Relaxed crystal structures

GdAuPb (F-43m), relaxed in PBE:
{"group": "F-43m", "cell": {"a": 6.907}, "sites": [["Gd", "4a", 0, 0, 0], ["Au", "4c", 0.25, 0.25, 0.25], ["Pb", "4b", 0.5, 0.5, 0.5]]}

ScAuSn (F-43m), relaxed in PBE:
{"group": "F-43m", "cell": {"a": 6.512}, "sites": [["Sc", "4a", 0, 0, 0], ["Au", "4c", 0.25, 0.25, 0.25], ["Sn", "4b", 0.5, 0.5, 0.5]]}

LuAuSn (F-43m), relaxed in PBE:
{"group": "F-43m", "cell": {"a": 6.66}, "sites": [["Lu", "4a", 0, 0, 0], ["Au", "4c", 0.25, 0.25, 0.25], ["Sn", "4b", 0.5, 0.5, 0.5]]}

CsAuHg (F-43m), relaxed in PBE:
{"group": "F-43m", "cell": {"a": 8.09}, "sites": [["Cs", "4a", 0, 0, 0], ["Au", "4c", 0.25, 0.25, 0.25], ["Hg", "4b", 0.5, 0.5, 0.5]]}

CsAuHg (F-43m), relaxed in PBE:
{"group": "F-43m", "cell": {"a": 8.615}, "sites": [["Au", "4a", 0, 0, 0], ["Cs", "4c", 0.25, 0.25, 0.25], ["Hg", "4b", 0.5, 0.5, 0.5]]}

NdAuSn (F-43m), relaxed in PBE:
{"group": "F-43m", "cell": {"a": 6.889}, "sites": [["Nd", "4a", 0, 0, 0], ["Au", "4c", 0.25, 0.25, 0.25], ["Sn", "4b", 0.5, 0.5, 0.5]]}

LaAuSn (F-43m), relaxed in PBE:
{"group": "F-43m", "cell": {"a": 6.999}, "sites": [["La", "4a", 0, 0, 0], ["Au", "4c", 0.25, 0.25, 0.25], ["Sn", "4b", 0.5, 0.5, 0.5]]}

HfAuAl (F-43m), relaxed in PBE:
{"group": "F-43m", "cell": {"a": 6.288}, "sites": [["Hf", "4a", 0, 0, 0], ["Au", "4c", 0.25, 0.25, 0.25], ["Al", "4b", 0.5, 0.5, 0.5]]}

ZrAuIn (F-43m), relaxed in PBE:
{"group": "F-43m", "cell": {"a": 6.508}, "sites": [["Zr", "4a", 0, 0, 0], ["Au", "4c", 0.25, 0.25, 0.25], ["In", "4b", 0.5, 0.5, 0.5]]}

ZrIn2 (I41/amd), no spin, relaxed in PBE:
{"group": "I4_1/amd", "origin": 1, "cell": {"a": 4.429, "c": 27.587}, "sites": [["Zr", "8e", 0, 0, 0.0772], ["In", "8e", 0, 0, 0.2505], ["In", "8e", 0, 0, 0.412]]}
